Relaxed surfaces of AlGaP2 (R3m)

Miller indices refer to the conventional cell with roughly a = 3.8 Å, c = 18.8 Å. A slab's termination, or an adsorbate's site, needn't be the most stable one. Unless it was free, the lattice is the bulk crystal's, which may come from another functional.

A (11-20) slab (7 Al, 7 Ga and 14 P atoms), relaxed in r2SCAN+rVV10:
28
Lattice="6.6263 0 0 -2.2095 6.2483 0 0 0 25.4191" pbc="T T F"
P 2.281 0.739 6.7
P 4.474 3.859 6.689
Ga 2.455 2.95 7.316
Al -1.963 6.074 7.306
Al 5.438 3.182 8.735
Ga 3.234 0.052 8.762
P 5.454 0.83 8.842
P 1.036 3.95 8.851
P 4.381 3.934 10.743
Al 6.558 0.042 10.788
P 2.161 0.811 10.755
Ga 2.154 3.166 10.794
Ga 3.241 0.05 12.71
P 5.459 0.824 12.71
Al 5.447 3.174 12.71
P 1.045 3.947 12.71
Al 6.558 0.042 14.631
Ga 2.154 3.166 14.625
P 2.161 0.811 14.664
P 4.381 3.934 14.676
P 5.454 0.83 16.577
P 1.036 3.95 16.568
Ga 3.234 0.052 16.657
Al 5.438 3.182 16.684
Ga 2.455 2.95 18.103
Al -1.963 6.074 18.113
P 2.281 0.739 18.719
P 4.474 3.859 18.73

A (01-18) slab (7 Al, 7 Ga and 14 P atoms), relaxed in r2SCAN+rVV10 with the first 12 atoms held:
28
Lattice="3.8264 0 0 0 10.8218 0 0 0 25.422" pbc="T T F"
P 0 1.354 10.8
Al 1.913 2.703 10.796
P 0 6.761 10.796
Ga 1.913 8.116 10.798
P 1.913 4.056 12.709
Ga 0 5.41 12.711
P 1.913 9.47 12.713
Al 0 10.819 12.709
P 0 1.35 14.622
Ga 1.913 2.704 14.624
P 0 6.764 14.626
Al 1.913 8.113 14.622
P 0 1.203 6.73
P 0 6.639 6.732
Ga 1.913 2.343 7.336
Al 1.913 7.765 7.328
Ga 0 0.044 8.804
Al 0 5.46 8.778
P 1.913 4.083 8.869
P 1.913 9.498 8.87
P 1.913 9.504 16.545
Ga 0 0.053 16.635
P 1.913 4.074 16.561
Al 0 5.449 16.627
Al 1.913 2.334 18.103
Ga 1.913 7.768 18.073
P 0 1.204 18.706
P 0 6.635 18.68

A (11-20) slab (10 Al, 10 Ga and 20 P atoms), relaxed in r2SCAN+rVV10 with the first 16 atoms held:
40
Lattice="6.6263 0 0 -2.2095 6.2483 0 0 0 31.1586" pbc="T T F"
Ga 3.314 0 12.71
P 5.525 0.782 12.71
Al 5.519 3.123 12.71
P 1.102 3.905 12.71
P 2.207 0.78 14.623
Ga 2.209 3.124 14.623
P 4.42 3.906 14.623
Al 4.415 6.248 14.623
Ga 3.314 0 16.536
P 5.525 0.782 16.536
Al 5.519 3.123 16.536
P 1.102 3.905 16.536
P 2.207 0.78 18.449
Ga 2.209 3.124 18.449
P 4.42 3.906 18.449
Al 4.415 6.248 18.449
P 2.348 0.693 6.699
P 4.539 3.813 6.685
Ga 2.52 2.906 7.314
Al -1.897 6.028 7.304
Al 5.502 3.136 8.733
Ga 3.3 0.007 8.761
P 5.521 0.784 8.842
P 1.101 3.905 8.851
P 4.446 3.888 10.742
P 2.228 0.766 10.755
Ga 2.219 3.12 10.794
Al 4.416 6.244 10.786
P 5.551 0.764 20.416
Al 5.521 3.12 20.373
P 1.124 3.89 20.403
Ga 1.114 6.244 20.365
P 2.205 0.781 22.308
P 4.416 3.908 22.317
Al 6.607 0.012 22.426
Ga 2.195 3.131 22.398
Ga 1.415 6.03 23.845
Al -0.792 2.904 23.855
P 5.644 0.689 24.474
P 1.243 3.817 24.46
